Relaxed surfaces of Ta12Al (R-3m)

Miller indices refer to the conventional cell with roughly a = 5.4 Å, c = 28.4 Å. A slab's termination, or an adsorbate's site, needn't be the most stable one. Unless it was free, the lattice is the bulk crystal's, which may come from another functional.

A (10-11) slab with H added as an adsorbate (4 Al, 1 H and 48 Ta atoms), relaxed in r2SCAN with the first 26 atoms held:
53
Lattice="2.6519 9.8359 0 -10.6077 0 0 0 0 23.5769" pbc="T T F"
Ta -5.304 2.147 6.354
Ta 0 2.147 6.354
Ta -7.956 3.558 6.763
Ta -2.652 3.558 6.763
Ta -7.956 0.568 7.002
Ta -2.652 0.568 7.002
Ta -6.553 7.332 7.628
Ta -4.054 7.332 7.628
Ta -1.25 7.332 7.628
Ta 1.25 7.332 7.628
Ta -5.304 4.598 7.818
Ta 0 4.598 7.818
Al -7.956 9.785 7.969
Al -2.652 9.785 7.969
Ta -9.29 2.232 8.866
Ta -6.621 2.232 8.866
Ta -3.986 2.232 8.866
Ta -1.317 2.232 8.866
Ta -7.956 4.957 9.159
Ta -2.652 4.957 9.159
Ta -5.304 9.554 9.78
Ta 0 9.554 9.78
Ta -7.956 7.874 9.893
Ta -2.652 7.874 9.893
Ta -5.304 6.593 10.213
Ta 0 6.593 10.213
Ta -5.302 3.951 10.896
Ta 0.004 3.967 10.854
Ta -7.965 2.68 11.174
Ta -2.64 2.684 11.174
Ta -5.307 0.992 11.288
Ta -0.001 0.996 11.298
Ta -7.964 5.586 11.922
Ta -2.649 5.584 11.918
Ta -6.62 8.305 12.22
Ta -3.985 8.317 12.213
Ta -1.325 8.322 12.227
Ta 1.312 8.317 12.198
Al -7.982 0.761 13.085
Al -2.643 0.764 13.082
Ta -5.304 5.935 13.262
Ta 0.001 5.961 13.265
Ta -1.257 3.229 13.419
Ta -9.338 3.258 13.422
Ta -6.549 3.17 13.482
Ta -4.05 3.193 13.479
Ta -0.018 0.106 14.095
Ta -5.324 0.218 14.065
Ta -7.975 6.994 14.325
Ta -2.667 6.966 14.306
Ta -5.276 8.402 14.712
Ta 0.037 8.413 14.716
H -5.295 2.184 14.763

A (10-11) slab with H added as an adsorbate (4 Al, 1 H and 48 Ta atoms), relaxed in r2SCAN with the first 26 atoms held:
53
Lattice="2.6519 9.8359 0 -10.6077 0 0 0 0 23.5769" pbc="T T F"
Ta -5.304 2.147 6.354
Ta 0 2.147 6.354
Ta -7.956 3.558 6.763
Ta -2.652 3.558 6.763
Ta -7.956 0.568 7.002
Ta -2.652 0.568 7.002
Ta -6.553 7.332 7.628
Ta -4.054 7.332 7.628
Ta -1.25 7.332 7.628
Ta 1.25 7.332 7.628
Ta -5.304 4.598 7.818
Ta 0 4.598 7.818
Al -7.956 9.785 7.969
Al -2.652 9.785 7.969
Ta -9.29 2.232 8.866
Ta -6.621 2.232 8.866
Ta -3.986 2.232 8.866
Ta -1.317 2.232 8.866
Ta -7.956 4.957 9.159
Ta -2.652 4.957 9.159
Ta -5.304 9.554 9.78
Ta 0 9.554 9.78
Ta -7.956 7.874 9.893
Ta -2.652 7.874 9.893
Ta -5.304 6.593 10.213
Ta 0 6.593 10.213
Ta -5.295 3.959 10.862
Ta 0.021 3.953 10.876
Ta -7.941 2.671 11.179
Ta -2.64 2.682 11.172
Ta -5.299 0.994 11.287
Ta -0.009 0.996 11.309
Ta -7.966 5.582 11.914
Ta -2.675 5.586 11.915
Ta -6.638 8.315 12.231
Ta -4.004 8.319 12.189
Ta -1.335 8.299 12.235
Ta 1.306 8.296 12.193
Al -2.685 0.742 13.057
Al -7.996 0.762 13.106
Ta -5.318 5.94 13.258
Ta -0.012 5.921 13.278
Ta -6.504 3.121 13.434
Ta -4.007 3.263 13.442
Ta -1.214 3.086 13.469
Ta -9.278 3.264 13.514
Ta -5.356 0.132 14.073
Ta -0.061 0.141 14.081
Ta -7.99 6.972 14.31
Ta -2.722 6.977 14.311
H -0.042 4.33 14.537
Ta -5.252 8.395 14.724
Ta 0.064 8.395 14.706

A (01-15) slab (3 Al and 36 Ta atoms), relaxed in r2SCAN:
39
Lattice="5.3039 0 0 2.6519 12.3696 0 0 0 25.3619" pbc="T T F"
Ta 1.28 5.543 7.558
Ta 4.023 5.543 7.558
Ta 2.652 8.811 8.269
Ta 5.304 2.777 8.374
Ta 5.305 10.567 8.681
Ta 5.304 7.624 8.924
Al 2.652 0.879 8.982
Ta 2.652 3.784 9.088
Ta 2.652 6.656 9.934
Ta 2.652 11.97 9.988
Ta 5.304 4.829 10.127
Ta 3.988 9.362 10.702
Ta 6.62 9.362 10.702
Ta 1.313 2.298 10.939
Ta 3.991 2.297 10.939
Ta 5.304 11.897 11.727
Ta 5.304 6.832 11.847
Ta 2.652 4.792 12.114
Ta 2.652 7.86 12.624
Ta 5.304 0.821 12.738
Al 2.652 10.525 12.681
Ta 5.304 3.889 13.247
Ta 2.652 1.849 13.515
Ta 5.304 9.153 13.635
Ta 3.965 6.384 14.423
Ta 6.643 6.384 14.423
Ta 3.988 11.689 14.659
Ta 6.619 11.689 14.659
Ta 2.652 3.852 15.234
Ta 5.304 2.025 15.428
Ta 2.652 9.081 15.374
Ta 5.304 4.898 16.274
Ta 2.652 1.057 16.438
Al 5.304 7.802 16.38
Ta 5.303 10.484 16.681
Ta 2.652 5.904 16.987
Ta 2.652 12.24 17.093
Ta 1.372 3.139 17.804
Ta 3.933 3.138 17.804

A (01-15) slab with H added as an adsorbate (6 Al, 1 H and 72 Ta atoms), relaxed in r2SCAN with the first 40 atoms held:
79
Lattice="10.6077 0 0 2.6519 12.3696 0 0 0 25.3619" pbc="T T F"
Ta 1.28 5.543 6.308
Ta 4.023 5.543 6.308
Ta 6.584 5.543 6.308
Ta 9.327 5.543 6.308
Ta 2.652 8.811 7.019
Ta 7.956 8.811 7.019
Ta 5.304 2.777 7.124
Ta 10.608 2.777 7.124
Ta 5.305 10.567 7.431
Ta 10.608 10.567 7.431
Al 2.652 0.879 7.732
Al 7.955 0.879 7.732
Ta 5.304 7.624 7.674
Ta 10.608 7.624 7.674
Ta 2.652 3.784 7.838
Ta 7.956 3.784 7.838
Ta 2.652 6.656 8.684
Ta 7.956 6.656 8.684
Ta 2.652 11.97 8.738
Ta 7.956 11.97 8.738
Ta 5.304 4.829 8.877
Ta 10.608 4.829 8.877
Ta 3.988 9.362 9.452
Ta 6.62 9.362 9.452
Ta 9.292 9.362 9.452
Ta 11.924 9.362 9.452
Ta 1.313 2.298 9.689
Ta 3.991 2.297 9.689
Ta 6.617 2.298 9.689
Ta 9.294 2.297 9.689
Ta 5.304 11.897 10.477
Ta 10.608 11.897 10.477
Ta 5.304 6.832 10.597
Ta 10.608 6.832 10.597
Ta 2.652 4.792 10.864
Ta 7.956 4.792 10.864
Ta 2.652 7.86 11.374
Ta 7.956 7.86 11.374
Al 2.652 10.525 11.431
Al 7.956 10.525 11.431
Ta 5.302 0.825 11.489
Ta 10.606 0.814 11.484
Ta 5.304 3.884 12.007
Ta 10.606 3.896 11.981
Ta 2.651 1.846 12.261
Ta 7.955 1.847 12.261
Ta 5.296 9.161 12.38
Ta 10.613 9.158 12.385
Ta 3.966 6.387 13.173
Ta 6.645 6.388 13.179
Ta 9.266 6.388 13.185
Ta 11.943 6.388 13.181
Ta 3.97 11.7 13.44
Ta 6.599 11.674 13.387
Ta 9.31 11.676 13.384
Ta 11.938 11.697 13.444
Ta 7.956 3.848 13.981
Ta 2.65 3.853 13.983
Ta 10.606 2.053 14.125
Ta 2.658 9.072 14.124
Ta 7.958 9.103 14.124
Ta 5.301 1.991 14.2
Ta 5.305 4.888 15.016
Ta 10.606 4.892 15.029
Al 5.301 7.827 15.114
Al 10.614 7.825 15.126
Ta 2.668 1.051 15.186
Ta 7.934 1.051 15.188
Ta 5.282 10.515 15.461
Ta 10.609 10.515 15.465
Ta 2.659 5.888 15.739
Ta 7.945 5.861 15.758
Ta 7.958 12.046 15.787
Ta 10.607 0.117 15.984
Ta 1.354 3.096 16.548
Ta 9.252 3.091 16.551
Ta 3.924 3.153 16.551
Ta 6.685 3.152 16.562
H 10.609 1.722 17.314

A (01-15) slab with H added as an adsorbate (6 Al, 1 H and 72 Ta atoms), relaxed in r2SCAN with the first 40 atoms held:
79
Lattice="10.6077 0 0 2.6519 12.3696 0 0 0 25.3619" pbc="T T F"
Ta 1.28 5.543 6.308
Ta 4.023 5.543 6.308
Ta 6.584 5.543 6.308
Ta 9.327 5.543 6.308
Ta 2.652 8.811 7.019
Ta 7.956 8.811 7.019
Ta 5.304 2.777 7.124
Ta 10.608 2.777 7.124
Ta 5.305 10.567 7.431
Ta 10.608 10.567 7.431
Al 2.652 0.879 7.732
Al 7.955 0.879 7.732
Ta 5.304 7.624 7.674
Ta 10.608 7.624 7.674
Ta 2.652 3.784 7.838
Ta 7.956 3.784 7.838
Ta 2.652 6.656 8.684
Ta 7.956 6.656 8.684
Ta 2.652 11.97 8.738
Ta 7.956 11.97 8.738
Ta 5.304 4.829 8.877
Ta 10.608 4.829 8.877
Ta 3.988 9.362 9.452
Ta 6.62 9.362 9.452
Ta 9.292 9.362 9.452
Ta 11.924 9.362 9.452
Ta 1.313 2.298 9.689
Ta 3.991 2.297 9.689
Ta 6.617 2.298 9.689
Ta 9.294 2.297 9.689
Ta 5.304 11.897 10.477
Ta 10.608 11.897 10.477
Ta 5.304 6.832 10.597
Ta 10.608 6.832 10.597
Ta 2.652 4.792 10.864
Ta 7.956 4.792 10.864
Ta 2.652 7.86 11.374
Ta 7.956 7.86 11.374
Al 2.652 10.525 11.431
Al 7.956 10.525 11.431
Ta 5.301 0.831 11.485
Ta 10.607 0.816 11.488
Ta 5.306 3.881 12.009
Ta 10.603 3.89 11.988
Ta 7.951 1.849 12.269
Ta 2.654 1.852 12.27
Ta 5.295 9.16 12.384
Ta 10.614 9.154 12.391
Ta 3.967 6.38 13.167
Ta 6.648 6.388 13.176
Ta 9.265 6.376 13.176
Ta 11.945 6.375 13.172
Ta 3.979 11.694 13.437
Ta 6.606 11.697 13.371
Ta 9.3 11.698 13.369
Ta 11.929 11.691 13.441
Ta 2.646 3.841 13.985
Ta 7.96 3.842 13.983
Ta 10.602 2.031 14.143
Ta 2.657 9.051 14.099
Ta 7.956 9.118 14.136
Ta 5.302 1.997 14.22
Ta 5.31 4.88 15.01
Ta 10.607 4.879 15.02
Al 5.294 7.799 15.12
Al 10.619 7.781 15.135
Ta 2.678 1.049 15.211
Ta 7.92 1.047 15.213
Ta 5.357 10.477 15.43
Ta 10.53 10.465 15.419
Ta 2.663 5.857 15.741
Ta 7.952 5.85 15.764
Ta 7.952 12.016 15.795
Ta 10.605 0.017 15.891
Ta 1.343 3.053 16.534
Ta 9.256 3.056 16.535
Ta 3.937 3.201 16.604
Ta 6.67 3.213 16.615
H 5.301 2.838 17.978

A (01-15) slab with H added as an adsorbate (6 Al, 1 H and 72 Ta atoms), relaxed in r2SCAN with the first 40 atoms held:
79
Lattice="10.6077 0 0 2.6519 12.3696 0 0 0 25.3619" pbc="T T F"
Ta 1.28 5.543 6.308
Ta 4.023 5.543 6.308
Ta 6.584 5.543 6.308
Ta 9.327 5.543 6.308
Ta 2.652 8.811 7.019
Ta 7.956 8.811 7.019
Ta 5.304 2.777 7.124
Ta 10.608 2.777 7.124
Ta 5.305 10.567 7.431
Ta 10.608 10.567 7.431
Al 2.652 0.879 7.732
Al 7.955 0.879 7.732
Ta 5.304 7.624 7.674
Ta 10.608 7.624 7.674
Ta 2.652 3.784 7.838
Ta 7.956 3.784 7.838
Ta 2.652 6.656 8.684
Ta 7.956 6.656 8.684
Ta 2.652 11.97 8.738
Ta 7.956 11.97 8.738
Ta 5.304 4.829 8.877
Ta 10.608 4.829 8.877
Ta 3.988 9.362 9.452
Ta 6.62 9.362 9.452
Ta 9.292 9.362 9.452
Ta 11.924 9.362 9.452
Ta 1.313 2.298 9.689
Ta 3.991 2.297 9.689
Ta 6.617 2.298 9.689
Ta 9.294 2.297 9.689
Ta 5.304 11.897 10.477
Ta 10.608 11.897 10.477
Ta 5.304 6.832 10.597
Ta 10.608 6.832 10.597
Ta 2.652 4.792 10.864
Ta 7.956 4.792 10.864
Ta 2.652 7.86 11.374
Ta 7.956 7.86 11.374
Al 2.652 10.525 11.431
Al 7.956 10.525 11.431
Ta 5.305 0.812 11.479
Ta 10.605 0.809 11.484
Ta 5.299 3.899 11.987
Ta 10.611 3.897 11.985
Ta 7.957 1.849 12.249
Ta 2.651 1.856 12.25
Ta 5.299 9.157 12.396
Ta 10.609 9.153 12.395
Ta 3.963 6.38 13.175
Ta 6.64 6.383 13.173
Ta 9.271 6.38 13.171
Ta 11.946 6.377 13.175
Ta 3.981 11.691 13.433
Ta 6.625 11.691 13.419
Ta 9.284 11.691 13.414
Ta 11.931 11.683 13.437
Ta 2.652 3.845 13.996
Ta 7.954 3.852 13.986
Ta 5.303 2.042 14.132
Ta 10.607 2.045 14.128
Ta 2.657 9.046 14.117
Ta 7.957 9.066 14.119
Ta 5.312 4.89 15.026
Ta 10.599 4.884 15.028
Ta 7.949 1.065 15.15
Al 5.298 7.793 15.141
Al 10.614 7.777 15.149
Ta 2.658 1.074 15.169
Ta 5.313 10.482 15.407
Ta 10.572 10.464 15.394
Ta 2.65 5.884 15.741
Ta 7.956 5.908 15.715
Ta 5.302 0.033 15.907
Ta 10.614 0.073 15.922
Ta 9.275 3.041 16.543
Ta 6.64 3.059 16.543
Ta 1.319 3.023 16.571
Ta 3.987 3.032 16.573
H 2.651 4.41 17.253

A (01-15) slab (6 Al and 72 Ta atoms), relaxed in r2SCAN with the first 40 atoms held:
78
Lattice="10.6077 0 0 2.6519 12.3696 0 0 0 25.3619" pbc="T T F"
Ta 1.28 5.543 6.308
Ta 4.023 5.543 6.308
Ta 6.584 5.543 6.308
Ta 9.327 5.543 6.308
Ta 2.652 8.811 7.019
Ta 7.956 8.811 7.019
Ta 5.304 2.777 7.124
Ta 10.608 2.777 7.124
Ta 5.305 10.567 7.431
Ta 10.608 10.567 7.431
Al 2.652 0.879 7.732
Al 7.955 0.879 7.732
Ta 5.304 7.624 7.674
Ta 10.608 7.624 7.674
Ta 2.652 3.784 7.838
Ta 7.956 3.784 7.838
Ta 2.652 6.656 8.684
Ta 7.956 6.656 8.684
Ta 2.652 11.97 8.738
Ta 7.956 11.97 8.738
Ta 5.304 4.829 8.877
Ta 10.608 4.829 8.877
Ta 3.988 9.362 9.452
Ta 6.62 9.362 9.452
Ta 9.292 9.362 9.452
Ta 11.924 9.362 9.452
Ta 1.313 2.298 9.689
Ta 3.991 2.297 9.689
Ta 6.617 2.298 9.689
Ta 9.294 2.297 9.689
Ta 5.304 11.897 10.477
Ta 10.608 11.897 10.477
Ta 5.304 6.832 10.597
Ta 10.608 6.832 10.597
Ta 2.652 4.792 10.864
Ta 7.956 4.792 10.864
Ta 2.652 7.86 11.374
Ta 7.956 7.86 11.374
Al 2.652 10.525 11.431
Al 7.956 10.525 11.431
Ta 5.302 0.831 11.489
Ta 10.607 0.814 11.489
Ta 5.305 3.882 12.008
Ta 10.605 3.895 11.986
Ta 2.652 1.85 12.266
Ta 7.954 1.85 12.264
Ta 5.298 9.159 12.385
Ta 10.612 9.153 12.392
Ta 3.969 6.384 13.166
Ta 6.646 6.389 13.177
Ta 9.264 6.386 13.181
Ta 11.942 6.383 13.17
Ta 6.597 11.686 13.374
Ta 9.312 11.688 13.37
Ta 3.968 11.697 13.452
Ta 11.94 11.694 13.456
Ta 7.953 3.847 13.986
Ta 2.652 3.852 13.99
Ta 10.606 2.053 14.129
Ta 2.657 9.05 14.114
Ta 7.957 9.114 14.129
Ta 5.302 1.993 14.217
Ta 5.306 4.89 15.017
Ta 10.605 4.892 15.027
Al 5.291 7.807 15.121
Al 10.624 7.793 15.137
Ta 2.678 1.048 15.196
Ta 7.927 1.046 15.197
Ta 5.322 10.488 15.439
Ta 10.567 10.48 15.437
Ta 2.653 5.915 15.722
Ta 7.953 5.873 15.753
Ta 7.958 11.982 15.774
Ta 10.609 0.125 15.956
Ta 1.339 3.057 16.54
Ta 9.264 3.055 16.545
Ta 3.912 3.191 16.554
Ta 6.693 3.183 16.564

A (11-23) slab (8 Al and 96 Ta atoms), relaxed in r2SCAN:
104
Lattice="10.1871 0 0 2.7614 18.1644 0 0 0 25.145" pbc="T T F"
Ta 6.902 14.801 7.906
Ta 1.652 0.069 8.04
Ta 4.259 14.226 8.034
Ta 7.236 17.525 8.024
Ta 3.153 9.331 8.125
Ta 6.244 11.908 8.095
Ta 9.616 15.678 8.095
Ta 3.112 5.137 8.191
Ta 5.131 2.236 8.277
Ta 8.59 6.546 8.291
Al 10.232 4.417 8.677
Al 11.56 13.73 8.697
Ta 9.423 1.593 8.887
Ta 10.828 10.759 8.878
Ta 2.17 2.664 9.072
Ta 7.53 4.32 9.149
Ta 3.489 11.858 9.133
Ta 11.132 7.687 9.181
Ta 8.279 8.881 9.209
Ta 8.912 13.371 9.209
Ta 12.467 16.678 9.19
Ta 9.727 17.953 9.26
Ta 5.152 16.211 9.843
Ta 3.709 7.212 9.939
Ta 5.477 9.942 10.076
Ta 4.62 3.996 10.189
Ta 4.118 0.826 10.313
Ta 6.415 6.823 10.268
Ta 5.973 13.223 10.28
Ta 7.787 15.898 10.437
Ta 6.942 2.081 10.526
Ta 1.887 5.064 10.525
Ta 8.206 11.18 10.471
Ta 1.193 0.623 10.614
Ta 2.562 9.771 10.64
Ta 3.252 14.184 10.59
Ta 9.205 6.335 11.087
Ta 10.619 15.416 11.102
Al 8.801 0.241 11.339
Al 10.133 9.408 11.285
Ta 9.777 3.106 11.396
Ta 11.148 12.242 11.383
Ta 7.002 4.351 11.834
Ta 1.748 7.465 11.937
Ta 7.595 8.935 11.913
Ta 8.392 13.384 11.899
Ta 3.208 16.527 12.009
Ta 9.02 18.049 12.034
Ta 2.461 2.73 12.204
Ta 3.869 11.866 12.246
Ta 4.191 5.593 12.514
Ta 4.624 8.569 12.504
Ta 5.564 14.661 12.641
Ta 5.996 17.637 12.631
Ta 4.965 2.336 12.941
Ta 6.318 11.364 12.899
Ta 1.167 5.182 13.111
Ta 6.979 6.704 13.136
Ta 1.795 9.846 13.246
Ta 2.592 14.295 13.232
Ta 8.439 15.765 13.208
Ta 0.424 0.715 13.311
Ta 7.836 1.96 13.749
Al 8.811 4.825 13.806
Ta 9.226 10.989 13.762
Al 10.241 13.823 13.86
Ta 9.756 7.814 14.043
Ta 11.17 16.895 14.058
Ta 6.232 4.443 14.531
Ta 7.625 13.459 14.505
Ta 5.538 0.002 14.619
Ta 0.484 2.985 14.619
Ta 6.935 9.047 14.555
Ta 2.4 7.332 14.708
Ta 1.981 12.05 14.674
Ta 3.307 4.239 14.832
Ta 4.215 10.008 14.865
Ta 3.772 16.407 14.877
Ta 2.806 1.07 14.956
Ta 4.71 13.288 15.069
Ta 6.478 16.018 15.206
Ta 5.035 7.019 15.302
Ta 10.648 5.277 15.885
Ta 11.463 9.859 15.936
Ta 12.095 14.35 15.936
Ta 10.083 0.746 15.996
Ta 7.907 6.552 15.955
Ta 6.698 11.373 16.012
Ta 9.242 15.544 15.964
Ta 5.256 2.401 16.073
Ta 8.19 3.473 16.258
Ta 9.546 12.472 16.267
Al 8.814 9.501 16.448
Al 7.381 0.649 16.468
Ta 2.294 2.829 16.868
Ta 11.784 16.684 16.854
Ta 10.759 7.552 17.05
Ta 7.034 13.9 17.02
Ta 7.075 18.094 16.954
Ta 5.773 4.997 17.105
Ta 2.951 5.705 17.121
Ta 5.928 9.004 17.111
Ta 3.943 11.322 17.05
Ta 3.285 8.429 17.239

A (11-23) slab with H added as an adsorbate (8 Al, 1 H and 96 Ta atoms), relaxed in r2SCAN with the first 54 atoms held:
105
Lattice="10.1871 0 0 2.7614 18.1644 0 0 0 25.145" pbc="T T F"
Ta 6.902 14.801 6.656
Ta 1.652 0.069 6.79
Ta 6.244 11.908 6.845
Ta 4.259 14.226 6.784
Ta 9.616 15.678 6.845
Ta 7.236 17.525 6.774
Ta 3.112 5.137 6.941
Ta 3.153 9.331 6.875
Ta 5.131 2.236 7.027
Ta 8.59 6.546 7.041
Al 10.232 4.417 7.427
Al 11.56 13.73 7.447
Ta 9.423 1.593 7.637
Ta 10.828 10.759 7.628
Ta 2.17 2.664 7.822
Ta 7.53 4.32 7.899
Ta 11.132 7.687 7.931
Ta 3.489 11.858 7.883
Ta 12.467 16.678 7.94
Ta 8.279 8.881 7.959
Ta 8.912 13.371 7.959
Ta 9.727 17.953 8.01
Ta 5.152 16.211 8.593
Ta 3.709 7.212 8.689
Ta 5.477 9.942 8.826
Ta 4.62 3.996 8.939
Ta 6.415 6.823 9.018
Ta 5.973 13.223 9.03
Ta 4.118 0.826 9.063
Ta 8.206 11.18 9.221
Ta 7.787 15.898 9.187
Ta 6.942 2.081 9.276
Ta 1.887 5.064 9.275
Ta 3.252 14.184 9.34
Ta 1.193 0.623 9.364
Ta 2.562 9.771 9.39
Ta 9.205 6.335 9.837
Ta 10.619 15.416 9.852
Al 10.133 9.408 10.035
Al 8.801 0.241 10.089
Ta 9.777 3.106 10.146
Ta 11.148 12.242 10.133
Ta 7.002 4.351 10.584
Ta 8.392 13.384 10.649
Ta 1.748 7.465 10.687
Ta 7.595 8.935 10.663
Ta 3.208 16.527 10.759
Ta 9.02 18.049 10.784
Ta 2.461 2.73 10.954
Ta 3.869 11.866 10.996
Ta 4.191 5.593 11.264
Ta 4.624 8.569 11.254
Ta 5.564 14.661 11.391
Ta 5.996 17.637 11.381
Ta 6.315 11.363 11.649
Ta 4.975 2.351 11.672
Ta 1.173 5.184 11.87
Ta 6.97 6.704 11.892
Ta 1.79 9.844 11.991
Ta 2.594 14.298 11.979
Ta 8.451 15.769 11.962
Ta 0.41 0.718 12.07
Ta 7.853 1.969 12.481
Ta 9.218 10.985 12.511
Al 8.813 4.835 12.555
Al 10.248 13.812 12.596
Ta 9.735 7.797 12.786
Ta 11.185 16.888 12.813
Ta 7.636 13.454 13.249
Ta 6.24 4.432 13.269
Ta 6.915 9.028 13.314
Ta 0.484 2.995 13.392
Ta 1.984 12.053 13.419
Ta 8.277 18.157 13.411
Ta 2.381 7.335 13.458
Ta 2.819 1.156 13.619
Ta 3.323 4.297 13.633
Ta 4.204 10.014 13.608
Ta 3.805 16.403 13.634
Ta 4.712 13.294 13.812
Ta 6.507 16.008 13.963
Ta 5.016 7.005 14.083
Ta 10.626 5.285 14.633
Ta 5.31 2.331 14.747
Ta 7.861 6.502 14.722
Ta 11.428 9.86 14.664
Ta 6.689 11.367 14.745
Ta 12.094 14.366 14.678
Ta 9.282 15.499 14.706
Ta 10.212 0.725 14.78
Ta 8.17 3.5 15.019
Ta 9.558 12.481 15.011
Al 7.498 0.621 15.113
Al 8.787 9.507 15.198
Ta 2.406 2.842 15.636
Ta 11.865 16.681 15.634
Ta 6.732 18.139 15.671
Ta 10.7 7.547 15.78
Ta 3.933 11.351 15.787
Ta 7.004 13.886 15.759
Ta 5.593 4.87 15.873
Ta 5.885 9.028 15.873
Ta 2.952 5.811 15.972
Ta 3.24 8.491 15.986
H 4.229 5.083 17.259

A (11-23) slab with H added as an adsorbate (8 Al, 1 H and 96 Ta atoms), relaxed in r2SCAN with the first 54 atoms held:
105
Lattice="10.1871 0 0 2.7614 18.1644 0 0 0 25.145" pbc="T T F"
Ta 6.902 14.801 6.656
Ta 1.652 0.069 6.79
Ta 6.244 11.908 6.845
Ta 4.259 14.226 6.784
Ta 9.616 15.678 6.845
Ta 7.236 17.525 6.774
Ta 3.112 5.137 6.941
Ta 3.153 9.331 6.875
Ta 5.131 2.236 7.027
Ta 8.59 6.546 7.041
Al 10.232 4.417 7.427
Al 11.56 13.73 7.447
Ta 9.423 1.593 7.637
Ta 10.828 10.759 7.628
Ta 2.17 2.664 7.822
Ta 7.53 4.32 7.899
Ta 11.132 7.687 7.931
Ta 3.489 11.858 7.883
Ta 12.467 16.678 7.94
Ta 8.279 8.881 7.959
Ta 8.912 13.371 7.959
Ta 9.727 17.953 8.01
Ta 5.152 16.211 8.593
Ta 3.709 7.212 8.689
Ta 5.477 9.942 8.826
Ta 4.62 3.996 8.939
Ta 6.415 6.823 9.018
Ta 5.973 13.223 9.03
Ta 4.118 0.826 9.063
Ta 8.206 11.18 9.221
Ta 7.787 15.898 9.187
Ta 6.942 2.081 9.276
Ta 1.887 5.064 9.275
Ta 3.252 14.184 9.34
Ta 1.193 0.623 9.364
Ta 2.562 9.771 9.39
Ta 9.205 6.335 9.837
Ta 10.619 15.416 9.852
Al 10.133 9.408 10.035
Al 8.801 0.241 10.089
Ta 9.777 3.106 10.146
Ta 11.148 12.242 10.133
Ta 7.002 4.351 10.584
Ta 8.392 13.384 10.649
Ta 1.748 7.465 10.687
Ta 7.595 8.935 10.663
Ta 3.208 16.527 10.759
Ta 9.02 18.049 10.784
Ta 2.461 2.73 10.954
Ta 3.869 11.866 10.996
Ta 4.191 5.593 11.264
Ta 4.624 8.569 11.254
Ta 5.564 14.661 11.391
Ta 5.996 17.637 11.381
Ta 6.313 11.362 11.645
Ta 4.968 2.365 11.676
Ta 1.156 5.192 11.86
Ta 6.959 6.693 11.912
Ta 1.783 9.845 11.99
Ta 2.589 14.307 11.979
Ta 8.442 15.765 11.951
Ta 0.427 0.71 12.067
Ta 7.873 1.94 12.497
Ta 9.205 10.989 12.51
Al 8.81 4.803 12.564
Al 10.237 13.826 12.604
Ta 9.714 7.798 12.789
Ta 11.177 16.884 12.805
Ta 6.242 4.426 13.331
Ta 6.893 9.025 13.319
Ta 7.626 13.46 13.252
Ta 8.266 18.16 13.346
Ta 0.514 2.992 13.379
Ta 1.976 12.063 13.411
Ta 2.368 7.351 13.457
Ta 3.325 4.287 13.591
Ta 4.195 10.037 13.597
Ta 3.795 16.415 13.637
Ta 2.813 1.139 13.684
Ta 4.708 13.313 13.815
Ta 6.504 16.019 13.952
Ta 4.974 7.001 14.11
Ta 10.622 5.306 14.626
Ta 10.097 0.738 14.739
Ta 7.837 6.511 14.707
Ta 11.409 9.876 14.656
Ta 6.682 11.379 14.742
Ta 12.061 14.383 14.663
Ta 9.277 15.533 14.725
Ta 5.332 2.271 14.762
Ta 8.22 3.349 14.96
Ta 9.546 12.503 15.018
Al 7.422 0.475 15.165
Al 8.768 9.515 15.193
Ta 2.666 2.945 15.741
Ta 11.934 16.662 15.681
Ta 6.933 18.104 15.69
Ta 5.268 4.744 15.846
Ta 10.663 7.585 15.789
Ta 3.888 11.368 15.777
Ta 7.014 13.914 15.763
Ta 5.833 9.054 15.879
Ta 2.831 5.815 15.987
Ta 3.209 8.553 16.011
H 2.023 7.321 17.128
